Relaxed structures from a DFT study of these cases:
- interstitial Cl in RhAl (Pm-3m)
- Cl on Rh's site in RhAl (Pm-3m)
- Cl on Al's site in RhAl (Pm-3m)

They can include metastable forms and reference structures, such as a clean host or a free molecule. Learned potentials proposed many of the starting structures, and made any amorphous part.

A periodic cell (Al108ClRh108), relaxed in r2SCAN:
217
Lattice="8.9369 8.9369 8.9369 -8.9369 8.9369 -8.9369 -8.9369 8.9369 8.9369" pbc="T T T"
Cl -8.937 9.845 -7.447
Rh -5.951 8.921 -5.934
Rh -11.974 11.974 -5.897
Rh -5.899 11.974 -5.897
Al -4.461 10.419 -4.458
Al -10.423 10.443 -4.429
Al -7.451 10.443 -4.429
Al -13.423 13.422 -4.449
Al -4.451 13.422 -4.449
Rh -5.946 8.934 -2.959
Rh -11.919 11.919 -2.958
Rh -5.955 11.919 -2.958
Rh -2.976 11.91 -2.976
Rh -8.937 11.921 -2.939
Al -4.486 4.485 -1.509
Al -7.444 7.443 -1.459
Al -4.465 7.453 -1.484
Al -1.489 7.457 -1.49
Al -10.425 10.426 -1.466
Al -7.449 10.426 -1.466
Al -4.467 10.427 -1.484
Al -1.489 10.423 -1.49
Al -10.427 13.408 -1.48
Al -7.447 13.408 -1.48
Al -4.471 13.401 -1.485
Al -10.422 16.383 -1.489
Al -7.451 16.383 -1.489
Rh -3.037 3.037 -0.061
Rh -5.961 5.96 0.005
Rh -2.983 5.974 -0.003
Rh 0 6.024 0
Rh -8.937 8.936 0.037
Rh -5.951 8.939 0.008
Rh -2.978 8.942 0
Rh -11.917 11.917 0.007
Rh -8.937 11.924 0.013
Rh -5.957 11.917 0.007
Rh -2.98 11.911 0.001
Rh -11.915 14.895 0.002
Rh -8.937 14.898 0.003
Rh -5.959 14.895 0.002
Rh -2.989 14.877 -0.004
Rh -8.937 17.87 0
Al -4.485 4.484 1.489
Al -1.489 4.506 1.489
Al 1.489 4.506 1.489
Al -7.447 7.448 1.489
Al -4.466 7.452 1.489
Al -1.491 7.466 1.489
Al -10.427 10.429 1.489
Al -7.447 10.429 1.489
Al -4.466 10.428 1.489
Al -1.489 10.426 1.489
Al 1.489 10.426 1.489
Al -10.427 13.408 1.489
Al -7.447 13.408 1.489
Al -4.471 13.401 1.489
Al -1.482 13.39 1.489
Al 1.482 13.39 1.489
Al -1.479 16.338 1.489
Al 1.479 16.338 1.489
Al -13.411 16.39 1.489
Al -10.424 16.382 1.489
Al -7.45 16.382 1.489
Al -4.463 16.39 1.489
Al -13.315 19.347 1.489
Al -4.559 19.347 1.489
Al -10.417 19.359 1.489
Al -7.457 19.359 1.489
Rh -8.937 8.936 2.942
Rh 0 3.115 3.033
Rh -5.961 5.96 2.974
Rh -2.983 5.974 2.982
Rh 0 6.024 2.979
Rh 2.983 5.974 2.982
Rh -5.951 8.939 2.971
Rh -2.978 8.942 2.979
Rh 2.978 8.942 2.979
Rh 0 8.954 2.982
Rh -11.917 11.917 2.972
Rh -8.937 11.924 2.966
Rh -5.957 11.917 2.972
Rh -2.98 11.911 2.978
Rh 0 11.893 2.984
Rh 0 14.824 2.989
Rh -11.915 14.895 2.977
Rh -8.937 14.898 2.976
Rh -5.959 14.895 2.977
Rh -2.989 14.877 2.983
Rh -11.899 17.867 2.986
Rh -8.937 17.87 2.979
Rh -5.975 17.867 2.986
Rh -2.986 17.858 3.003
Rh -8.937 20.846 2.978
Rh -11.901 20.855 2.983
Rh -5.973 20.855 2.983
Rh 0 17.673 3.393
Al -7.444 7.443 4.438
Al -10.425 10.426 4.445
Al -7.449 10.426 4.445
Al -1.48 4.491 4.487
Al 1.48 4.491 4.487
Al -4.465 7.453 4.463
Al -1.489 7.457 4.469
Al 1.489 7.457 4.469
Al -4.467 10.427 4.463
Al -1.489 10.423 4.469
Al 1.489 10.423 4.469
Al -10.427 13.408 4.459
Al -7.447 13.408 4.459
Al -4.471 13.401 4.464
Al -1.488 13.388 4.473
Al 1.488 13.388 4.473
Al -13.395 16.378 4.476
Al -10.422 16.383 4.468
Al -7.451 16.383 4.468
Al -4.479 16.378 4.476
Al -10.423 19.36 4.469
Al -7.451 19.36 4.469
Al -4.476 19.356 4.479
Al -10.422 22.333 4.461
Al -7.451 22.333 4.461
Al -1.548 16.303 4.551
Al 1.548 16.303 4.551
Rh -5.946 8.934 5.938
Rh -11.919 11.919 5.937
Rh -8.937 11.921 5.918
Rh -5.955 11.919 5.937
Rh -8.937 14.904 5.95
Rh -2.977 5.962 5.961
Rh 0 5.967 5.966
Rh 2.977 5.962 5.961
Rh -2.973 8.936 5.956
Rh 0 8.937 5.961
Rh 2.973 8.936 5.956
Rh -2.976 11.91 5.955
Rh 0 11.904 5.961
Rh 2.976 11.91 5.955
Rh -11.913 14.898 5.955
Rh -5.96 14.898 5.955
Rh -2.99 14.879 5.976
Rh 0 14.869 5.991
Rh 2.99 14.879 5.976
Rh -11.91 17.873 5.96
Rh -8.937 17.873 5.955
Rh -5.964 17.873 5.96
Rh -2.991 17.871 5.978
Rh -8.937 20.841 5.954
Rh -5.961 20.847 5.961
Rh 0 17.855 6.098
Al -4.458 7.441 7.44
Al 4.458 7.441 7.44
Al -10.423 10.443 7.408
Al -7.451 10.443 7.408
Al -4.461 10.419 7.437
Al -1.486 10.423 7.447
Al 1.486 10.423 7.447
Al 4.461 10.419 7.437
Al -10.417 13.428 7.429
Al -7.457 13.428 7.429
Al -4.451 13.422 7.428
Al -7.448 16.394 7.447
Al -7.448 19.36 7.447
Al -10.425 22.325 7.443
Al -7.449 22.325 7.443
Al -1.485 13.396 7.455
Al 1.485 13.396 7.455
Al -4.472 16.39 7.453
Al -1.493 16.38 7.478
Al -4.47 19.364 7.453
Al -4.466 22.338 7.452
Rh -5.951 8.921 8.913
Rh -2.962 8.93 8.93
Rh 2.962 8.93 8.93
Rh 5.951 8.921 8.913
Rh -2.964 11.918 8.932
Rh 0 11.909 8.938
Rh 2.964 11.918 8.932
Rh -5.899 11.974 8.876
Rh -8.937 12.052 8.883
Rh -5.954 14.91 8.934
Rh -2.976 14.897 8.941
Rh 0 14.886 8.948
Rh -8.937 17.891 8.934
Rh -5.958 17.879 8.937
Rh -2.985 17.875 8.945
Rh -8.937 20.83 8.932
Rh -5.957 20.848 8.938
Rh -8.937 23.761 8.927
Rh -5.948 23.814 8.933
Al -6.979 10.605 10.426
Al 6.979 10.605 10.426
Al -4.452 13.421 10.426
Al -1.486 13.401 10.426
Al 1.486 13.401 10.426
Al -7.446 16.403 10.426
Al -4.471 16.389 10.426
Al -1.49 16.385 10.426
Al -4.47 19.365 10.426
Al -4.466 22.338 10.426
Rh -2.976 14.897 11.911
Rh 0 14.886 11.905
Rh -2.985 17.875 11.908
Rh -5.957 20.848 11.915
Rh -5.948 23.814 11.92
Al -4.472 16.39 13.4
Al -1.493 16.38 13.375
Al -4.47 19.364 13.4
Al -4.466 22.338 13.4
Rh 0 17.855 14.754
Rh -2.99 14.879 14.876
Rh 0 14.869 14.862
Rh 2.99 14.879 14.876
Rh -2.991 17.871 14.875
Al -1.548 16.303 16.302
Al 1.548 16.303 16.302
Rh 0 17.673 17.459

A periodic cell (Al108ClRh107), relaxed in r2SCAN:
216
Lattice="8.9369 8.9369 8.9369 -8.9369 8.9369 -8.9369 -8.9369 8.9369 8.9369" pbc="T T T"
Al -7.46 7.459 -7.46
Al -7.365 10.446 -7.365
Rh -5.956 5.956 -5.956
Rh -5.953 8.928 -5.953
Rh -8.937 11.907 -5.956
Rh -5.934 11.928 -5.934
Al -7.449 7.449 -4.454
Al -4.467 7.446 -4.467
Al -4.465 10.421 -4.465
Al -10.425 13.402 -4.466
Al -7.449 13.402 -4.466
Al -4.459 13.411 -4.459
Al -10.421 10.419 -4.448
Al -7.453 10.419 -4.448
Rh -5.958 5.957 -2.976
Rh -2.98 5.958 -2.98
Rh -5.952 8.936 -2.974
Rh -2.976 8.935 -2.976
Rh -8.937 11.921 -2.971
Rh -5.955 11.916 -2.972
Rh -2.976 11.914 -2.976
Rh -8.937 8.937 -2.918
Al -1.494 4.469 -1.494
Al -7.446 7.447 -1.483
Al -4.467 7.447 -1.489
Al -1.488 7.446 -1.488
Al -10.428 10.427 -1.482
Al -7.445 10.427 -1.482
Al -4.466 10.427 -1.488
Al -1.488 10.424 -1.488
Al -13.41 13.41 -1.486
Al -10.427 13.405 -1.488
Al -7.446 13.405 -1.488
Al -4.464 13.41 -1.486
Al -1.484 13.407 -1.484
Cl 0 0.542 0
Rh 0 3.075 0
Rh -5.958 5.958 0
Rh -2.982 5.957 0
Rh 0 5.986 0
Rh -8.937 8.936 0
Rh -5.953 8.936 0
Rh -2.978 8.937 0
Rh 0 8.936 0
Rh -8.937 11.918 0
Rh -5.955 11.916 0
Rh -2.979 11.917 0
Rh 0 11.888 0
Rh -14.896 14.899 0
Rh -11.913 14.892 0
Rh -8.937 14.892 0
Rh -5.961 14.892 0
Rh -2.978 14.899 0
Rh 0 14.864 0
Rh -14.794 17.855 0
Rh -3.079 17.855 0
Al -1.494 4.469 1.494
Al 1.494 4.469 1.494
Al -7.446 7.447 1.483
Al -4.467 7.447 1.489
Al -1.488 7.446 1.488
Al 1.488 7.446 1.488
Al -10.428 10.427 1.482
Al -7.445 10.427 1.482
Al -4.466 10.427 1.488
Al -1.488 10.424 1.488
Al 1.488 10.424 1.488
Al -13.41 13.41 1.486
Al -10.427 13.405 1.488
Al -7.446 13.405 1.488
Al -4.464 13.41 1.486
Al -1.484 13.407 1.484
Al 1.484 13.407 1.484
Al -13.391 16.386 1.488
Al -10.419 16.384 1.491
Al -7.454 16.384 1.491
Al -4.483 16.386 1.488
Al -1.477 16.395 1.477
Al -1.572 19.383 1.572
Rh -8.937 8.937 2.918
Rh -5.958 5.957 2.976
Rh -2.98 5.958 2.98
Rh 0 5.957 2.982
Rh 2.98 5.958 2.98
Rh -5.952 8.936 2.974
Rh -2.976 8.935 2.976
Rh 0 8.937 2.978
Rh 2.976 8.935 2.976
Rh -8.937 11.921 2.971
Rh -5.955 11.916 2.972
Rh -2.976 11.914 2.976
Rh 0 11.917 2.979
Rh 2.976 11.914 2.976
Rh -11.912 14.894 2.979
Rh -8.937 14.895 2.979
Rh -5.961 14.894 2.979
Rh -2.981 14.893 2.981
Rh 0 14.899 2.978
Rh -11.911 17.873 2.984
Rh -8.937 17.873 2.984
Rh -5.963 17.873 2.984
Rh -2.984 17.865 2.984
Rh -11.909 20.853 2.982
Rh -8.937 20.853 2.982
Rh -5.965 20.853 2.982
Rh -3.003 20.865 3.003
Rh 0 17.855 3.079
Al -10.421 10.419 4.448
Al -7.453 10.419 4.448
Al -7.449 7.449 4.454
Al -4.467 7.446 4.467
Al -1.489 7.447 4.467
Al 1.489 7.447 4.467
Al 4.467 7.446 4.467
Al -4.465 10.421 4.465
Al -1.488 10.427 4.466
Al 1.488 10.427 4.466
Al 4.465 10.421 4.465
Al -10.425 13.402 4.466
Al -7.449 13.402 4.466
Al -4.459 13.411 4.459
Al -1.486 13.41 4.464
Al 1.486 13.41 4.464
Al 4.459 13.411 4.459
Al -10.425 16.384 4.47
Al -7.448 16.384 4.47
Al -4.469 16.383 4.469
Al -1.488 16.386 4.483
Al -10.425 19.364 4.471
Al -7.449 19.364 4.471
Al -4.472 19.358 4.472
Al -4.478 22.348 4.478
Rh -5.934 11.928 5.934
Rh 5.934 11.928 5.934
Rh -5.956 5.956 5.956
Rh -2.976 5.957 5.958
Rh 0 5.958 5.958
Rh 2.976 5.957 5.958
Rh 5.956 5.956 5.956
Rh -5.953 8.928 5.953
Rh -2.974 8.936 5.952
Rh 0 8.936 5.953
Rh 2.974 8.936 5.952
Rh 5.953 8.928 5.953
Rh -8.937 11.907 5.956
Rh -2.972 11.916 5.955
Rh 0 11.916 5.955
Rh 2.972 11.916 5.955
Rh -8.937 14.894 5.955
Rh -5.957 14.895 5.957
Rh -2.979 14.894 5.961
Rh 0 14.892 5.961
Rh -8.937 17.874 5.959
Rh -5.961 17.872 5.961
Rh -2.984 17.873 5.963
Rh -8.937 20.854 5.958
Rh -5.961 20.851 5.961
Rh -2.982 20.853 5.965
Al -4.454 7.449 7.449
Al -1.483 7.447 7.446
Al 1.483 7.447 7.446
Al 4.454 7.449 7.449
Al -7.365 10.446 7.365
Al -1.482 10.427 7.445
Al 1.482 10.427 7.445
Al 7.365 10.446 7.365
Al -7.442 13.406 7.442
Al -4.466 13.402 7.449
Al -1.488 13.405 7.446
Al 1.488 13.405 7.446
Al 4.466 13.402 7.449
Al -7.449 16.383 7.449
Al -4.47 16.384 7.448
Al -7.449 19.361 7.449
Al -4.471 19.364 7.449
Al -7.46 7.459 7.46
Al 7.46 7.459 7.46
Al -4.448 10.419 7.453
Al 4.448 10.419 7.453
Al -1.491 16.384 7.454
Al -7.453 22.344 7.453
Rh -2.918 8.937 8.937
Rh 0 8.936 8.937
Rh 2.918 8.937 8.937
Rh -5.956 11.907 8.937
Rh -2.971 11.921 8.937
Rh 0 11.918 8.937
Rh 2.971 11.921 8.937
Rh 5.956 11.907 8.937
Rh -5.955 14.894 8.937
Rh -2.979 14.895 8.937
Rh 0 14.892 8.937
Rh -5.959 17.874 8.937
Rh -2.984 17.873 8.937
Rh -5.958 20.854 8.937
Rh -2.982 20.853 8.937
Al -4.448 10.419 10.421
Al -1.482 10.427 10.428
Al 1.482 10.427 10.428
Al 4.448 10.419 10.421
Al -4.466 13.402 10.425
Al -1.488 13.405 10.427
Al 1.488 13.405 10.427
Al 4.466 13.402 10.425
Al -4.47 16.384 10.425
Al -1.491 16.384 10.419
Al -4.471 19.364 10.425
Rh -2.979 14.894 11.912
Rh 0 14.892 11.913
Rh -2.984 17.873 11.911
Rh -2.982 20.853 11.909
Al -1.486 13.41 13.41
Al 1.486 13.41 13.41
Al -1.488 16.386 13.391
Rh 0 17.855 14.794
Rh 0 14.899 14.896

A periodic cell (Al107ClRh108), relaxed in r2SCAN:
216
Lattice="8.9369 8.9369 8.9369 -8.9369 8.9369 -8.9369 -8.9369 8.9369 8.9369" pbc="T T T"
Rh -5.896 8.875 -5.896
Al -4.469 4.467 -4.469
Al -7.447 7.447 -4.468
Al -4.469 7.448 -4.469
Al -10.427 10.426 -4.468
Al -7.447 10.426 -4.464
Al -4.468 10.426 -4.468
Rh -2.981 2.979 -2.981
Rh -5.957 5.956 -2.977
Rh -2.979 5.958 -2.979
Rh -2.977 8.936 -2.977
Rh -11.918 11.916 -2.977
Rh -2.977 11.916 -2.977
Rh -8.936 8.938 -2.948
Rh -5.959 8.938 -2.948
Rh -8.936 11.915 -2.948
Rh -5.959 11.915 -2.948
Al -1.49 1.489 -1.49
Al -4.469 4.468 -1.489
Al -1.489 4.468 -1.489
Al -7.447 7.447 -1.485
Al -4.469 7.448 -1.488
Al -1.489 7.448 -1.489
Al -10.426 10.426 -1.485
Al -7.447 10.426 -1.479
Al -4.468 10.426 -1.485
Al -1.491 10.426 -1.491
Al -13.406 13.404 -1.489
Al -10.426 13.405 -1.488
Al -7.447 13.405 -1.485
Al -4.469 13.405 -1.488
Al -1.489 13.404 -1.489
Rh -0.062 3.041 -0.062
Rh -5.959 5.958 0.001
Rh -2.981 5.96 0
Rh 0.001 5.988 0.001
Rh -5.956 8.935 0.009
Rh -2.979 8.938 0.001
Rh -0.001 8.946 -0.001
Rh -11.916 11.915 0.001
Rh -8.938 11.917 0.009
Rh -5.956 11.917 0.009
Rh -2.979 11.915 0.001
Rh -0.001 11.907 -0.001
Rh -11.914 14.893 0
Rh -8.936 14.895 0.001
Rh -5.959 14.895 0.001
Rh -2.981 14.893 0
Rh 0.001 14.864 0.001
Cl 1.489 1.489 1.489
Al -1.49 4.469 1.489
Al 1.489 4.473 1.489
Al -7.447 7.446 1.489
Al -4.467 7.446 1.489
Al -1.489 7.451 1.489
Al 1.489 7.458 1.489
Al -10.427 10.426 1.489
Al -7.447 10.426 1.489
Al -4.467 10.426 1.489
Al -1.491 10.426 1.489
Al 1.489 10.426 1.489
Al -10.427 13.406 1.489
Al -7.447 13.406 1.489
Al -4.467 13.406 1.489
Al -1.489 13.401 1.489
Al 1.489 13.395 1.489
Al -13.405 16.384 1.489
Al -10.422 16.384 1.489
Al -7.447 16.383 1.489
Al -4.473 16.384 1.489
Al -1.49 16.384 1.489
Al 1.489 16.379 1.489
Rh -0.062 3.041 3.041
Rh 3.041 3.041 3.041
Rh -5.959 5.958 2.978
Rh -2.981 5.96 2.979
Rh 0.001 5.988 2.978
Rh 2.978 5.988 2.978
Rh -5.956 8.935 2.97
Rh -2.979 8.938 2.978
Rh -0.001 8.946 2.98
Rh 2.98 8.946 2.98
Rh -11.916 11.915 2.978
Rh -8.938 11.917 2.97
Rh -5.956 11.917 2.97
Rh -2.979 11.915 2.978
Rh -0.001 11.907 2.98
Rh 2.98 11.907 2.98
Rh -11.914 14.893 2.979
Rh -8.936 14.895 2.978
Rh -5.959 14.895 2.978
Rh -2.981 14.893 2.979
Rh 0.001 14.864 2.978
Rh 2.978 14.864 2.978
Rh -0.062 17.812 3.041
Rh -11.885 17.875 2.978
Rh -8.928 17.872 2.98
Rh -5.967 17.872 2.98
Rh -3.009 17.875 2.978
Al -4.469 4.468 4.468
Al -1.489 4.468 4.468
Al 1.489 4.469 4.469
Al 4.468 4.468 4.468
Al -7.447 7.447 4.464
Al -4.469 7.448 4.467
Al -1.489 7.448 4.468
Al 4.468 7.448 4.468
Al 1.489 7.451 4.468
Al -10.426 10.426 4.464
Al -7.447 10.426 4.458
Al -4.468 10.426 4.464
Al -1.491 10.426 4.47
Al 1.489 10.426 4.469
Al 4.47 10.426 4.47
Al -10.426 13.405 4.467
Al -7.447 13.405 4.464
Al -4.469 13.405 4.467
Al -1.489 13.404 4.468
Al 1.489 13.401 4.468
Al -10.425 16.385 4.468
Al -7.447 16.383 4.47
Al -4.47 16.385 4.468
Al -1.489 16.384 4.468
Al -10.422 19.363 4.468
Al -7.447 19.363 4.469
Al -4.473 19.363 4.468
Rh -8.936 8.938 5.927
Rh -5.959 8.938 5.927
Rh -8.936 11.915 5.927
Rh -5.959 11.915 5.927
Rh -5.957 5.956 5.956
Rh -2.979 5.958 5.958
Rh 0 5.96 5.96
Rh 2.979 5.96 5.96
Rh 5.958 5.958 5.958
Rh -2.977 8.936 5.956
Rh 0.001 8.938 5.958
Rh 2.978 8.938 5.958
Rh 5.956 8.936 5.956
Rh -2.977 11.916 5.956
Rh 0.001 11.915 5.958
Rh 2.978 11.915 5.958
Rh -8.937 14.897 5.956
Rh -5.957 14.897 5.956
Rh -2.979 14.895 5.958
Rh 0 14.893 5.96
Rh -8.936 17.875 5.958
Rh -5.959 17.875 5.958
Rh -2.981 17.873 5.96
Rh -8.936 20.852 5.958
Rh -5.959 20.852 5.958
Al -7.447 7.447 7.447
Al -4.469 7.448 7.448
Al -1.488 7.448 7.448
Al 1.489 7.446 7.446
Al 4.467 7.448 7.448
Al 7.448 7.448 7.448
Al -7.447 10.426 7.443
Al -4.468 10.426 7.447
Al -1.485 10.426 7.447
Al 1.489 10.426 7.446
Al 4.464 10.426 7.447
Al -7.447 13.406 7.447
Al -4.469 13.405 7.448
Al -1.488 13.405 7.448
Al 1.489 13.406 7.446
Al -7.447 16.388 7.447
Al -4.469 16.385 7.448
Al -1.489 16.385 7.448
Al -7.447 19.363 7.446
Al -4.467 19.363 7.446
Al -7.447 22.338 7.447
Rh -5.896 8.875 8.875
Rh -2.948 8.938 8.938
Rh 0.009 8.935 8.935
Rh 2.97 8.935 8.935
Rh 5.927 8.938 8.938
Rh 8.875 8.875 8.875
Rh -2.948 11.915 8.938
Rh 0.009 11.917 8.935
Rh 2.97 11.917 8.935
Rh 5.927 11.915 8.938
Rh -5.896 11.978 8.875
Rh -5.959 14.925 8.938
Rh -2.977 14.897 8.936
Rh 0.001 14.895 8.938
Rh -5.956 17.883 8.935
Rh -2.979 17.875 8.938
Rh -0.001 17.872 8.946
Rh -5.956 20.844 8.935
Rh -5.959 23.801 8.938
Al -4.464 10.426 10.426
Al -1.479 10.426 10.426
Al 1.489 10.426 10.426
Al 4.458 10.426 10.426
Al 7.443 10.426 10.426
Al -4.468 13.406 10.426
Al -1.485 13.405 10.426
Al 1.489 13.406 10.426
Al 4.464 13.405 10.426
Al -4.468 16.388 10.426
Al -1.491 16.383 10.426
Al -4.467 19.363 10.426
Al -4.468 22.338 10.426
Rh -2.948 11.915 11.915
Rh 0.009 11.917 11.917
Rh 2.97 11.917 11.917
Rh 5.927 11.915 11.915
Rh -2.977 14.897 11.916
Rh 0.001 14.895 11.915
Rh -2.979 17.875 11.915
Rh -0.001 17.872 11.907
Al -1.488 13.405 13.405
Al 1.489 13.406 13.406
Al -1.489 16.385 13.404
Rh 0 14.893 14.893
